Relaxed structures from a DFT study of an adlayer of NH on Si-terminated Mo5Si3(110)

They can include metastable forms and reference structures, such as a clean host or a free molecule. Learned potentials proposed many of the starting structures, and made any amorphous part.

A slab (H17Mo30N17Si24), relaxed in rev-vdW-DF2 with the first 21 atoms held:
88
Lattice="10.0396 0 0 -0.743 10.012 0 0 0 22.5" pbc="T T F"
Si 9.141 0.834 6
Si 7.344 2.503 6
Si 5.547 4.172 6
Si 3.75 5.84 6
Si 1.953 7.509 6
Si 0.156 9.178 6
Mo 6.842 0.161 7.01
Mo 1.4 1.508 7.01
Mo 3.248 3.498 7.01
Mo 7.846 4.845 7.01
Mo -0.346 6.835 7.01
Mo 4.251 8.183 7.01
Si 4.121 0.834 7.129
Si 0.527 4.172 7.129
Si 6.973 7.509 7.129
Mo 8.93 2.409 8.058
Mo 5.758 2.597 8.058
Mo 5.335 5.746 8.058
Mo 2.164 5.935 8.058
Mo 1.741 9.083 8.058
Mo 8.61 9.272 8.058
Mo -0.371 5.035 9.346
Si 3.636 7.51 9.331
Si 0.766 0.804 9.412
Si 7.468 0.774 9.397
Mo 1.401 3.352 9.391
Si 3.867 4.178 9.401
Si 7.163 4.208 9.429
Mo 7.886 6.693 9.372
Si 0.252 7.581 9.448
Mo 6.082 8.321 9.367
Mo 5.008 0.013 9.471
Mo 3.217 1.66 9.482
Mo 8.778 2.435 10.641
Mo 2.162 6.103 10.727
Mo 5.702 2.507 10.759
Mo 5.315 5.583 10.834
Mo 1.738 9.071 10.851
Mo 8.722 9.417 10.989
Si 7.042 7.452 11.549
Si 0.465 4.28 11.579
Mo 1.333 1.64 11.75
Mo 3.106 3.651 11.738
Mo 4.356 8.03 11.651
Mo 6.873 0.048 11.792
Si 4.064 0.736 11.813
Mo 7.94 4.849 11.88
Mo -0.308 6.763 11.928
Si 8.995 1.299 12.845
N 3.139 1.816 12.87
N 1.292 3.473 12.863
N 6.188 8.155 12.893
N 4.326 9.782 12.895
N 5.738 2.683 13.039
N 6.16 5.324 12.956
N 9.065 8.507 13.007
Si 3.296 6.268 13.191
H 5.008 2.016 13.321
N 8.45 3.056 13.337
N 1.675 9.024 13.321
H 6.263 6.221 13.44
N 8.877 5.718 13.501
N 1.426 6.392 13.47
H 8.195 8.28 13.506
H 2.36 9.74 13.57
H 9.083 3.696 13.848
N 3.684 4.598 13.801
N 0.391 1.028 13.896
H 3.02 1.821 13.891
H 1.213 3.549 13.882
Si 5.345 4.164 13.866
H 0.963 5.588 13.917
H 6.152 8.103 13.916
H 4.432 9.784 13.916
N 7.575 0.805 13.959
Si 0.111 9.397 13.964
H 8.271 6.269 14.139
Si 7.059 2.44 14.154
Si 1.783 7.729 14.543
H 7.54 0.001 14.581
H 0.612 1.693 14.641
H 3.068 4.294 14.562
N 3.324 7.134 14.898
H 4.105 7.691 15.245
N 6.204 3.48 15.274
N 0.556 8.555 15.456
H 6.58 3.968 16.084
H -0.038 8.178 16.19

A slab (H17Mo30N17Si24), relaxed in rev-vdW-DF2 with the first 21 atoms held:
88
Lattice="10.0396 0 0 -0.743 10.012 0 0 0 22.5" pbc="T T F"
Si 9.141 0.834 6
Si 7.344 2.503 6
Si 5.547 4.172 6
Si 3.75 5.84 6
Si 1.953 7.509 6
Si 0.156 9.178 6
Mo 6.842 0.161 7.01
Mo 1.4 1.508 7.01
Mo 3.248 3.498 7.01
Mo 7.846 4.845 7.01
Mo -0.346 6.835 7.01
Mo 4.251 8.183 7.01
Si 4.121 0.834 7.129
Si 0.527 4.172 7.129
Si 6.973 7.509 7.129
Mo 8.93 2.409 8.058
Mo 5.758 2.597 8.058
Mo 5.335 5.746 8.058
Mo 2.164 5.935 8.058
Mo 1.741 9.083 8.058
Mo 8.61 9.272 8.058
Mo -0.371 5.031 9.349
Si 3.628 7.512 9.341
Si 0.763 0.82 9.422
Si 7.479 0.805 9.421
Mo 1.397 3.353 9.399
Si 3.875 4.174 9.399
Si 7.186 4.159 9.424
Mo 7.864 6.664 9.371
Si 0.247 7.584 9.439
Mo 6.082 8.329 9.354
Mo 5.015 0.027 9.473
Mo 3.227 1.668 9.487
Mo 8.812 2.415 10.749
Mo 2.147 6.082 10.727
Mo 5.733 2.546 10.816
Mo 5.296 5.596 10.842
Mo 1.782 9.105 10.825
Mo 8.726 9.325 10.869
Si 7.007 7.501 11.533
Si 0.378 4.229 11.607
Mo 4.381 8.061 11.648
Mo 3.122 3.635 11.742
Mo 6.887 0.085 11.806
Si 4.101 0.804 11.832
Mo 1.339 1.676 11.759
Mo 7.884 4.949 11.842
Mo -0.279 6.783 11.875
N 3.144 1.829 12.91
N 1.314 3.515 12.877
N 6.195 8.188 12.904
N 9.044 8.536 12.928
N 4.328 9.804 12.902
N 6.155 5.34 13.009
Si 8.986 1.68 13.082
N 5.873 2.71 13.107
Si 3.327 6.283 13.163
H 5.195 1.973 13.349
N 1.663 9.012 13.263
N 8.812 5.764 13.418
N 1.434 6.387 13.399
H 8.178 8.302 13.431
H 6.232 6.244 13.485
H 2.346 9.731 13.516
N 3.675 4.608 13.769
H 1.039 5.55 13.843
N 7.536 0.825 13.915
N 0.42 1.022 13.884
H 3.081 1.851 13.935
H 1.185 3.523 13.893
Si 5.324 4.155 13.889
H 6.162 8.16 13.926
Si 0.093 9.39 13.897
H 4.453 9.813 13.921
H 8.869 4.006 14.14
H 8.28 6.294 14.134
N 8.641 3.004 14.274
Si 7.05 2.458 14.435
H 3.046 4.306 14.52
Si 1.768 7.721 14.486
H 7.801 0.089 14.576
H 0.729 1.625 14.65
N 3.305 7.132 14.868
H 4.074 7.698 15.228
N 5.973 3.465 15.392
N 0.528 8.529 15.384
H -0.061 8.162 16.127
H 6.196 3.915 16.278

A slab (H17Mo30N17Si24), relaxed in rev-vdW-DF2 with the first 21 atoms held:
88
Lattice="10.0396 0 0 -0.743 10.012 0 0 0 22.5" pbc="T T F"
Si 9.141 0.834 6
Si 7.344 2.503 6
Si 5.547 4.172 6
Si 3.75 5.84 6
Si 1.953 7.509 6
Si 0.156 9.178 6
Mo 6.842 0.161 7.01
Mo 1.4 1.508 7.01
Mo 3.248 3.498 7.01
Mo 7.846 4.845 7.01
Mo -0.346 6.835 7.01
Mo 4.251 8.183 7.01
Si 4.121 0.834 7.129
Si 0.527 4.172 7.129
Si 6.973 7.509 7.129
Mo 8.93 2.409 8.058
Mo 5.758 2.597 8.058
Mo 5.335 5.746 8.058
Mo 2.164 5.935 8.058
Mo 1.741 9.083 8.058
Mo 8.61 9.272 8.058
Mo -0.371 5.035 9.346
Si 3.636 7.511 9.331
Si 0.767 0.804 9.412
Si 7.467 0.773 9.398
Mo 1.401 3.352 9.391
Si 3.868 4.177 9.401
Si 7.163 4.208 9.43
Mo 7.886 6.693 9.373
Si 0.252 7.581 9.449
Mo 6.082 8.321 9.367
Mo 5.008 0.013 9.472
Mo 3.217 1.66 9.482
Mo 8.78 2.436 10.638
Mo 2.162 6.102 10.727
Mo 5.702 2.508 10.76
Mo 5.315 5.583 10.835
Mo 1.738 9.072 10.851
Mo 8.722 9.417 10.987
Si 7.041 7.452 11.549
Si 0.463 4.281 11.579
Mo 1.331 1.641 11.749
Mo 3.105 3.651 11.738
Mo 4.357 8.031 11.651
Mo 6.874 0.05 11.794
Si 4.065 0.737 11.812
Mo 7.939 4.85 11.882
Mo -0.31 6.763 11.928
Si 8.993 1.31 12.845
N 3.138 1.816 12.87
N 1.291 3.474 12.863
N 6.188 8.156 12.893
N 4.326 9.782 12.895
N 5.737 2.684 13.04
N 6.158 5.324 12.958
N 9.064 8.509 13.005
Si 3.292 6.266 13.19
H 5.007 2.017 13.321
N 8.449 3.061 13.348
N 1.673 9.025 13.319
H 6.257 6.223 13.441
N 8.875 5.722 13.502
N 1.423 6.393 13.471
H 8.193 8.283 13.504
H 2.358 9.743 13.567
N 3.681 4.597 13.801
N 0.389 1.03 13.895
H 3.018 1.82 13.891
H 1.21 3.548 13.881
H 9.078 3.708 13.856
Si 5.341 4.164 13.866
H 0.958 5.591 13.92
H 6.154 8.104 13.917
H 4.431 9.785 13.915
N 7.572 0.806 13.956
Si 0.109 9.399 13.962
H 8.269 6.274 14.139
Si 7.057 2.441 14.158
Si 1.782 7.732 14.542
H 7.546 0.004 14.582
H 0.613 1.694 14.64
H 3.064 4.293 14.562
N 3.324 7.136 14.894
H 4.106 7.696 15.234
N 6.198 3.48 15.276
N 0.556 8.558 15.454
H 6.569 3.967 16.089
H -0.039 8.181 16.189

A slab (H17Mo30N17Si24), relaxed in rev-vdW-DF2 with the first 21 atoms held:
88
Lattice="10.0396 0 0 -0.743 10.012 0 0 0 22.5" pbc="T T F"
Si 9.141 0.834 6
Si 7.344 2.503 6
Si 5.547 4.172 6
Si 3.75 5.84 6
Si 1.953 7.509 6
Si 0.156 9.178 6
Mo 6.842 0.161 7.01
Mo 1.4 1.508 7.01
Mo 3.248 3.498 7.01
Mo 7.846 4.845 7.01
Mo -0.346 6.835 7.01
Mo 4.251 8.183 7.01
Si 4.121 0.834 7.129
Si 0.527 4.172 7.129
Si 6.973 7.509 7.129
Mo 8.93 2.409 8.058
Mo 5.758 2.597 8.058
Mo 5.335 5.746 8.058
Mo 2.164 5.935 8.058
Mo 1.741 9.083 8.058
Mo 8.61 9.272 8.058
Mo 9.659 5.014 9.347
Si 0.766 0.821 9.414
Si 7.474 0.815 9.414
Mo 1.401 3.36 9.406
Si 3.886 4.181 9.413
Si 7.169 4.178 9.422
Mo 7.873 6.673 9.379
Si 3.646 7.504 9.414
Si 0.269 7.559 9.422
Mo 6.082 8.336 9.364
Mo 5.009 0.01 9.483
Mo 3.226 1.666 9.485
Mo 8.82 2.414 10.748
Mo 2.151 6.044 10.748
Mo 5.736 2.558 10.801
Mo 1.778 9.108 10.801
Mo 5.3 5.619 10.866
Mo 8.733 9.317 10.866
Si 6.966 7.515 11.546
Si 0.404 4.286 11.622
Mo 6.923 0.087 11.794
Si 4.105 0.85 11.812
Mo 1.319 1.647 11.755
Mo 3.103 3.569 11.755
Mo 7.868 4.91 11.837
Mo -0.408 6.808 11.837
Mo 4.331 8.107 11.794
N 3.103 1.78 12.918
N 1.279 3.474 12.88
N 6.209 8.218 12.937
N 4.38 9.916 12.896
N 6.132 5.353 13.008
N 9.061 8.507 13.008
Si 9.038 1.667 13.078
N 5.935 2.717 13.097
Si 2.911 5.881 13.078
N 1.635 8.898 13.097
H 5.293 1.943 13.32
H 2.36 9.596 13.32
N 8.838 5.776 13.41
H 6.229 6.254 13.487
H 8.169 8.344 13.487
N 7.592 0.831 13.909
N 0.461 0.989 13.881
H 3.076 1.804 13.943
H 1.171 3.574 13.892
Si 5.358 4.137 13.903
N 3.696 4.473 13.881
N 3.638 7.385 13.909
Si 0.177 9.369 13.902
H 4.445 9.856 13.917
H 6.206 8.22 13.96
H 8.937 4.002 14.126
H 0.575 5.809 14.126
H 8.296 6.28 14.136
N 8.707 3.003 14.262
N 1.554 6.113 14.261
Si 7.115 2.465 14.424
Si 1.973 7.74 14.423
H 7.856 0.097 14.571
H 0.807 1.611 14.616
H 3.102 4.082 14.616
H 4.39 7.176 14.571
N 6.052 3.458 15.394
N 0.904 8.727 15.394
H 6.287 3.903 16.278
H 0.478 8.459 16.278

A slab (H18Mo30N18Si24), relaxed in rev-vdW-DF2 with the first 21 atoms held:
90
Lattice="10.0396 0 0 -0.743 10.012 0 0 0 22.5" pbc="T T F"
Si 9.141 0.834 6
Si 7.344 2.503 6
Si 5.547 4.172 6
Si 3.75 5.84 6
Si 1.953 7.509 6
Si 0.156 9.178 6
Mo 6.842 0.161 7.01
Mo 1.4 1.508 7.01
Mo 3.248 3.498 7.01
Mo 7.846 4.845 7.01
Mo -0.346 6.835 7.01
Mo 4.251 8.183 7.01
Si 4.121 0.834 7.129
Si 0.527 4.172 7.129
Si 6.973 7.509 7.129
Mo 8.93 2.409 8.058
Mo 5.758 2.597 8.058
Mo 5.335 5.746 8.058
Mo 2.164 5.935 8.058
Mo 1.741 9.083 8.058
Mo 8.61 9.272 8.058
Mo 5.016 -0.001 9.414
Si 7.454 0.823 9.372
Si 0.821 0.875 9.413
Mo 1.41 3.386 9.409
Si 3.882 4.208 9.446
Si 7.231 4.168 9.411
Mo 9.665 5.02 9.376
Si 0.356 7.483 9.377
Si 3.603 7.51 9.389
Mo 6.1 8.327 9.436
Mo 3.251 1.685 9.457
Mo 7.886 6.734 9.45
Mo 8.84 2.381 10.704
Mo 5.53 5.827 10.687
Mo 1.681 9.106 10.736
Mo 8.697 9.268 10.695
Mo 2.264 5.97 10.83
Mo 5.849 2.628 10.866
Si 0.415 4.218 11.622
Mo 6.887 0.056 11.747
Si 4.095 0.853 11.703
Mo 4.144 8.268 11.731
Mo 3.306 3.413 11.834
Mo -0.335 6.994 11.763
Mo 1.105 1.535 11.917
Mo 7.827 4.917 11.875
Si 7.211 7.603 11.902
N 5.113 0.016 12.823
N 2.981 1.616 12.821
N 9.294 2.023 12.847
Si 7.465 2.371 12.833
Si 3.869 5.722 12.779
N 1.251 6.187 12.848
N 2.301 8.543 12.815
N 1.389 3.472 12.913
N 5.947 8.233 12.91
N 5.16 3.018 13.028
N 5.669 5.498 12.988
N 8.174 6.527 13.07
H 2.289 9.435 13.319
H 9.604 2.844 13.387
H 1.104 5.323 13.387
H 5.924 6.395 13.429
H 4.961 2.155 13.548
N 0.851 0.36 13.731
N 7.399 0.892 13.781
H 3.046 1.702 13.842
H 4.283 9.906 13.837
H 1.248 3.407 13.937
N 7.581 3.811 13.852
H 6.054 8.481 13.899
Si -0.31 8.648 13.887
Si 2.034 7.266 13.959
H 8.097 6.503 14.095
Si 5.883 4.19 14.17
N 3.446 6.407 14.345
Si 9.151 0.868 14.424
H 1.508 0.629 14.477
H 6.663 0.71 14.467
H 8.258 3.583 14.642
N 8.389 9.147 14.86
N 0.88 7.918 15.004
H 3.896 5.934 15.161
H 7.628 8.623 15.287
N 9.314 2.175 15.467
N 5.203 4.553 15.601
H 0.647 7.697 15.968
H 9.569 2.03 16.445
H 5.518 4.17 16.49

A slab (H18Mo30N18Si24), relaxed in rev-vdW-DF2 with the first 21 atoms held:
90
Lattice="10.0396 0 0 -0.743 10.012 0 0 0 22.5" pbc="T T F"
Si 9.141 0.834 6
Si 7.344 2.503 6
Si 5.547 4.172 6
Si 3.75 5.84 6
Si 1.953 7.509 6
Si 0.156 9.178 6
Mo 6.842 0.161 7.01
Mo 1.4 1.508 7.01
Mo 3.248 3.498 7.01
Mo 7.846 4.845 7.01
Mo -0.346 6.835 7.01
Mo 4.251 8.183 7.01
Si 4.121 0.834 7.129
Si 0.527 4.172 7.129
Si 6.973 7.509 7.129
Mo 8.93 2.409 8.058
Mo 5.758 2.597 8.058
Mo 5.335 5.746 8.058
Mo 2.164 5.935 8.058
Mo 1.741 9.083 8.058
Mo 8.61 9.272 8.058
Mo 7.921 6.707 9.333
Si 0.712 0.819 9.387
Si 7.506 0.819 9.427
Mo 1.407 3.324 9.409
Si 3.869 4.146 9.351
Mo -0.329 4.999 9.411
Si 0.338 7.549 9.385
Si 3.601 7.522 9.386
Mo 6.095 8.328 9.393
Mo 5.015 0.004 9.464
Mo 3.208 1.611 9.452
Si 7.277 4.207 9.453
Mo 5.8 2.647 10.72
Mo 5.295 5.668 10.694
Mo 2.187 6.03 10.789
Mo 1.744 9.115 10.833
Mo 8.778 2.379 10.882
Mo 8.782 9.407 11.033
Si 7.103 7.386 11.568
Mo 1.477 1.569 11.673
Mo 3.161 3.607 11.678
Si 0.294 4.15 11.709
Mo -0.353 6.886 11.669
Mo 4.329 8.072 11.701
Mo 6.872 0.027 11.784
Si 4.255 0.929 11.827
Mo 7.355 4.853 12.216
N 1.382 3.396 12.848
N 9.3 5.144 12.768
N 5.518 5.561 12.806
N 1.416 6.417 12.794
N 6.181 8.173 12.809
N 3.221 1.827 12.913
N 4.338 9.83 12.9
H 5.34 2.983 12.981
Si 9.247 0.697 13.167
H 5.813 6.433 13.249
N 9.059 8.325 13.203
N 1.641 9.072 13.189
N 8.873 2.439 13.345
H 1.297 5.532 13.304
N 6.285 3.238 13.356
Si 3.968 5.189 13.508
H 2.245 9.842 13.491
H 9.602 3.058 13.682
H 8.225 7.974 13.692
H 9.463 5.226 13.776
H 6.259 8.096 13.829
N 7.542 0.507 13.885
H 3.222 1.918 13.934
H 1.48 3.419 13.867
N 3.712 6.984 13.908
Si 2.116 7.531 13.86
H 4.419 9.892 13.92
Si 7.38 2.186 14.171
Si 0.222 8.989 14.248
N 7.298 5.537 14.487
H 6.516 9.793 14.54
N 0.233 0.442 14.642
H 4.334 7.272 14.672
Si 6.203 4.283 14.856
H 8.177 5.455 15.015
H 0.651 1.231 15.13
N 4.557 4.661 15.155
N 1.118 7.899 15.268
N 6.943 2.894 15.686
H 4.006 4.048 15.756
H 0.773 7.281 15.999
H 7.441 2.866 16.572

A slab (H18Mo30N18Si24), relaxed in rev-vdW-DF2 with the first 21 atoms held:
90
Lattice="10.0396 0 0 -0.743 10.012 0 0 0 22.5" pbc="T T F"
Si 9.141 0.834 6
Si 7.344 2.503 6
Si 5.547 4.172 6
Si 3.75 5.84 6
Si 1.953 7.509 6
Si 0.156 9.178 6
Mo 6.842 0.161 7.01
Mo 1.4 1.508 7.01
Mo 3.248 3.498 7.01
Mo 7.846 4.845 7.01
Mo -0.346 6.835 7.01
Mo 4.251 8.183 7.01
Si 4.121 0.834 7.129
Si 0.527 4.172 7.129
Si 6.973 7.509 7.129
Mo 8.93 2.409 8.058
Mo 5.758 2.597 8.058
Mo 5.335 5.746 8.058
Mo 2.164 5.935 8.058
Mo 1.741 9.083 8.058
Mo 8.61 9.272 8.058
Mo 9.655 5.04 9.345
Mo 5.001 0.032 9.446
Si 7.457 0.807 9.368
Si 0.824 0.884 9.366
Mo 3.25 1.72 9.357
Mo 1.454 3.412 9.407
Si 7.221 4.184 9.402
Si 0.343 7.479 9.394
Si 3.918 4.22 9.513
Mo 7.866 6.731 9.45
Si 3.596 7.496 9.51
Mo 6.034 8.307 9.502
Mo 8.891 2.354 10.672
Mo 1.687 9.163 10.67
Mo 8.669 9.283 10.68
Mo 5.867 2.653 10.836
Mo 5.465 5.79 10.87
Mo 2.31 5.913 10.95
Si 0.457 4.202 11.581
Mo 6.755 0.127 11.73
Si 3.925 1.012 11.678
Mo 1.173 1.441 11.82
Mo 7.989 4.937 11.804
Mo -0.264 7.02 11.81
Si 7.192 7.601 11.889
Mo 3.368 3.469 12.044
Mo 4.065 8.266 11.98
N 2.071 8.655 12.659
N 9.325 1.96 12.824
Si 7.491 2.455 12.806
N 1.413 3.274 12.781
N 4.915 0.16 12.873
N 5.975 8.374 12.887
N 5.317 3.008 12.992
N 1.359 6.185 12.959
N 8.173 6.557 13.04
Si 3.873 5.779 13.075
H 2.021 9.57 13.125
N 5.627 5.608 13.169
H 9.645 2.81 13.313
H 5.059 2.178 13.542
H 1.235 5.351 13.547
N 7.739 3.941 13.644
H 6.029 6.465 13.555
N 0.92 0.383 13.766
N 7.37 0.992 13.781
H 1.423 3.417 13.802
H 4.849 0.199 13.899
N 3.258 4.42 13.921
Si 1.973 7.469 13.918
H 6.052 8.605 13.879
Si -0.312 8.668 13.877
Si 6.104 4.213 14.141
H 8.13 6.433 14.061
N 3.669 7.249 14.091
Si 9.139 0.85 14.291
H 1.563 0.69 14.508
H 6.628 0.852 14.47
H 3.84 4.12 14.735
N 8.362 9.184 14.799
H 4.235 7.271 14.942
N 0.819 7.902 15.051
H 7.55 8.652 15.099
N 9.383 1.96 15.604
H 8.834 2.821 15.605
N 5.521 4.22 15.67
H 0.913 8.263 15.997
H 9.487 1.589 16.546
H 6.079 3.958 16.48

A slab (H18Mo30N18Si24), relaxed in rev-vdW-DF2 with the first 21 atoms held:
90
Lattice="10.0396 0 0 -0.743 10.012 0 0 0 22.5" pbc="T T F"
Si 9.141 0.834 6
Si 7.344 2.503 6
Si 5.547 4.172 6
Si 3.75 5.84 6
Si 1.953 7.509 6
Si 0.156 9.178 6
Mo 6.842 0.161 7.01
Mo 1.4 1.508 7.01
Mo 3.248 3.498 7.01
Mo 7.846 4.845 7.01
Mo -0.346 6.835 7.01
Mo 4.251 8.183 7.01
Si 4.121 0.834 7.129
Si 0.527 4.172 7.129
Si 6.973 7.509 7.129
Mo 8.93 2.409 8.058
Mo 5.758 2.597 8.058
Mo 5.335 5.746 8.058
Mo 2.164 5.935 8.058
Mo 1.741 9.083 8.058
Mo 8.61 9.272 8.058
Si 7.41 0.778 9.326
Si 3.892 4.18 9.286
Si 7.238 4.221 9.319
Si 0.84 0.802 9.395
Mo 3.267 1.687 9.44
Si 0.324 7.488 9.404
Mo 4.999 0.002 9.483
Mo 1.417 3.358 9.469
Mo -0.347 4.956 9.535
Mo 7.836 6.687 9.494
Si 3.571 7.487 9.464
Mo 6.062 8.3 9.459
Mo 5.904 2.689 10.647
Mo 8.889 2.155 10.653
Mo 1.804 9.173 10.709
Mo 8.683 9.182 10.735
Mo 5.09 5.73 10.817
Mo 1.964 5.899 10.753
Mo 3.345 3.679 11.601
Mo 6.966 0.159 11.736
Mo 7.708 4.598 11.736
Mo 9.445 6.923 11.747
Si 4.333 1.086 11.816
Mo 1.609 1.663 11.784
Mo 4.277 8.365 11.799
Si 6.8 7.15 11.896
Si 0.083 3.806 11.97
Si 9.514 0.653 12.729
N 2.327 8.658 12.741
H 5.84 2.544 12.821
N 1.596 3.634 12.806
N 1.106 6.334 12.786
N 5.249 0.097 12.929
N 3.345 2.001 12.896
N 6.169 8.385 12.931
N 7.934 6.26 12.981
N 9.05 8.767 13.06
N 6.408 3.341 13.182
H 1.169 5.404 13.22
Si 4.427 5.872 13.289
H 2.338 9.541 13.266
H 8.125 8.46 13.394
N 9.06 3.837 13.462
N 8.08 1.034 13.684
N 0.902 0.807 13.844
H 1.691 3.529 13.826
Si 1.907 7.421 13.846
H 3.536 2.289 13.924
H 5.253 0.15 13.952
Si 7.833 2.715 14.006
H 7.718 6.265 13.988
H 6.133 8.408 13.955
H 9.205 4.603 14.134
N 3.244 6.536 14.426
H 0.97 1.615 14.469
H 8.219 0.454 14.609
N 5.6 5.485 14.576
Si -0.27 9.287 14.679
Si 5.668 3.767 14.843
N 0.983 8.169 15.087
N 4.223 3.069 15.281
H 3.214 6.042 15.321
H 5.37 6.023 15.417
N 7.198 3.19 15.52
N 8.52 9.617 15.71
H 4.29 2.278 15.929
H 1.115 7.95 16.072
H 7.421 2.896 16.465
H 8.327 9.04 16.526

A slab (H20Mo30N20Si24), relaxed in rev-vdW-DF2 with the first 21 atoms held:
94
Lattice="10.0396 0 0 -0.743 10.012 0 0 0 22.5" pbc="T T F"
Si 9.141 0.834 6
Si 7.344 2.503 6
Si 5.547 4.172 6
Si 3.75 5.84 6
Si 1.953 7.509 6
Si 0.156 9.178 6
Mo 6.842 0.161 7.01
Mo 1.4 1.508 7.01
Mo 3.248 3.498 7.01
Mo 7.846 4.845 7.01
Mo -0.346 6.835 7.01
Mo 4.251 8.183 7.01
Si 4.121 0.834 7.129
Si 0.527 4.172 7.129
Si 6.973 7.509 7.129
Mo 8.93 2.409 8.058
Mo 5.758 2.597 8.058
Mo 5.335 5.746 8.058
Mo 2.164 5.935 8.058
Mo 1.741 9.083 8.058
Mo 8.61 9.272 8.058
Si 7.439 0.83 9.347
Si 0.747 0.865 9.435
Mo 3.191 1.607 9.419
Mo 1.426 3.359 9.417
Si 3.849 4.139 9.45
Si 7.25 4.253 9.414
Mo -0.336 5.042 9.402
Mo 7.911 6.766 9.424
Si 0.362 7.511 9.404
Si 3.596 7.492 9.358
Mo 6.127 8.346 9.393
Mo 4.239 9.963 9.414
Mo 5.339 5.816 10.622
Mo 8.725 2.425 10.688
Mo 5.821 2.63 10.677
Mo 8.694 9.38 10.874
Mo 2.38 5.994 10.956
Mo 1.445 9.051 11.056
Si 4.002 0.833 11.641
Si 0.695 4.13 11.62
Mo 4.149 8.314 11.647
Mo 6.932 0.1 11.704
Mo -0.216 6.652 11.77
Si 7.139 7.597 11.794
Mo 1.237 1.603 11.928
Mo 7.591 4.976 11.947
Mo 3.456 3.403 11.978
N -0.029 8.538 12.506
N 9.515 4.824 12.633
H 8.882 8.718 12.558
N 5.164 0.084 12.698
N 9.308 2.139 12.775
Si 7.274 2.534 12.825
N 5.907 8.287 12.809
N 3.095 1.605 12.912
N 1.558 3.372 12.932
N 2.427 8.698 12.938
N 5.422 2.842 12.957
N 5.732 5.518 13.014
Si 3.949 5.869 13.005
N 8.104 6.72 13.01
N 1.512 6.28 13.057
H 5.082 1.991 13.419
H 9.576 2.894 13.415
H 2.514 9.59 13.433
Si 9.025 0.517 13.478
H 1.432 5.381 13.541
H 6.084 6.346 13.511
H 9.592 4.945 13.647
N 7.371 1.022 13.75
H 4.362 9.908 13.703
H 5.851 8.36 13.831
N 0.865 0.669 13.906
H 3.115 1.589 13.938
N 7.413 3.906 13.906
N 3.739 4.347 13.881
H 1.525 3.398 13.959
H 8.03 6.685 14.034
Si 2.24 7.461 14.097
Si 5.574 4.153 14.266
Si 0.011 8.994 14.273
H 6.749 0.702 14.491
N 3.789 6.929 14.508
H 8.13 4.032 14.623
H 1.005 1.321 14.691
H 3.104 4.246 14.675
N 8.423 9.225 14.743
H 7.706 8.532 14.954
N 1.107 8.106 15.225
H 4.05 6.377 15.339
N 5.391 4.284 15.906
H 0.906 7.805 16.175
H 6.236 4.228 16.485

A slab (H20Mo30N20Si24), relaxed in rev-vdW-DF2 with the first 21 atoms held:
94
Lattice="10.0396 0 0 -0.743 10.012 0 0 0 22.5" pbc="T T F"
Si 9.141 0.834 6
Si 7.344 2.503 6
Si 5.547 4.172 6
Si 3.75 5.84 6
Si 1.953 7.509 6
Si 0.156 9.178 6
Mo 6.842 0.161 7.01
Mo 1.4 1.508 7.01
Mo 3.248 3.498 7.01
Mo 7.846 4.845 7.01
Mo -0.346 6.835 7.01
Mo 4.251 8.183 7.01
Si 4.121 0.834 7.129
Si 0.527 4.172 7.129
Si 6.973 7.509 7.129
Mo 8.93 2.409 8.058
Mo 5.758 2.597 8.058
Mo 5.335 5.746 8.058
Mo 2.164 5.935 8.058
Mo 1.741 9.083 8.058
Mo 8.61 9.272 8.058
Si 7.429 0.83 9.37
Mo 3.198 1.617 9.422
Mo 1.428 3.353 9.41
Si 7.239 4.232 9.419
Mo -0.348 5.029 9.398
Mo 7.891 6.744 9.429
Si 0.365 7.495 9.383
Si 3.587 7.498 9.361
Mo 6.114 8.339 9.403
Mo 4.245 9.972 9.42
Si 0.759 0.854 9.454
Si 3.852 4.144 9.45
Mo 5.335 5.83 10.641
Mo 8.75 2.424 10.688
Mo 5.827 2.633 10.705
Mo 8.695 9.212 10.771
Mo 2.355 5.981 10.928
Mo 1.49 9.048 11.004
Si 3.968 0.852 11.649
Si 0.682 4.129 11.618
Mo 4.163 8.337 11.648
Mo 6.962 0.121 11.769
Mo -0.242 6.703 11.757
Si 7.081 7.558 11.824
Mo 1.182 1.606 11.959
Mo 3.411 3.398 11.98
Mo 7.562 4.998 11.958
N -0.065 8.608 12.33
H 7.977 9.947 12.298
N 9.499 4.854 12.609
N 5.152 0.114 12.689
N 9.234 2.138 12.836
Si 7.255 2.556 12.844
N 3.055 1.601 12.936
N 5.903 8.323 12.854
N 2.428 8.705 12.913
N 5.381 2.856 12.957
N 1.517 3.37 12.953
N 5.693 5.533 13.033
Si 3.91 5.889 13.001
N 1.505 6.29 13
N 8.089 6.742 13.043
H 5.049 2.003 13.421
H 9.558 2.928 13.405
H 2.494 9.594 13.419
H 1.395 5.402 13.498
H 6.046 6.349 13.55
H 9.576 4.971 13.624
H 4.336 9.913 13.689
Si 8.974 0.661 13.819
N 7.309 1.12 13.919
N 7.382 3.953 13.9
N 3.696 4.366 13.877
H 5.811 8.361 13.876
N 0.793 0.652 13.953
H 3.111 1.619 13.962
H 1.498 3.401 13.981
H 7.993 6.654 14.063
Si 2.19 7.475 14.066
Si -0.116 8.917 14.064
Si 5.53 4.155 14.267
N 3.731 6.946 14.517
H 6.615 0.825 14.604
H 8.094 4.064 14.626
H 3.059 4.265 14.668
N 8.353 9.183 14.733
H 1.199 1.152 14.752
H 7.59 8.517 14.83
N 0.961 8.071 15.096
H 3.956 6.379 15.347
N 5.341 4.194 15.911
H 0.705 7.804 16.043
H 6.186 4.137 16.487
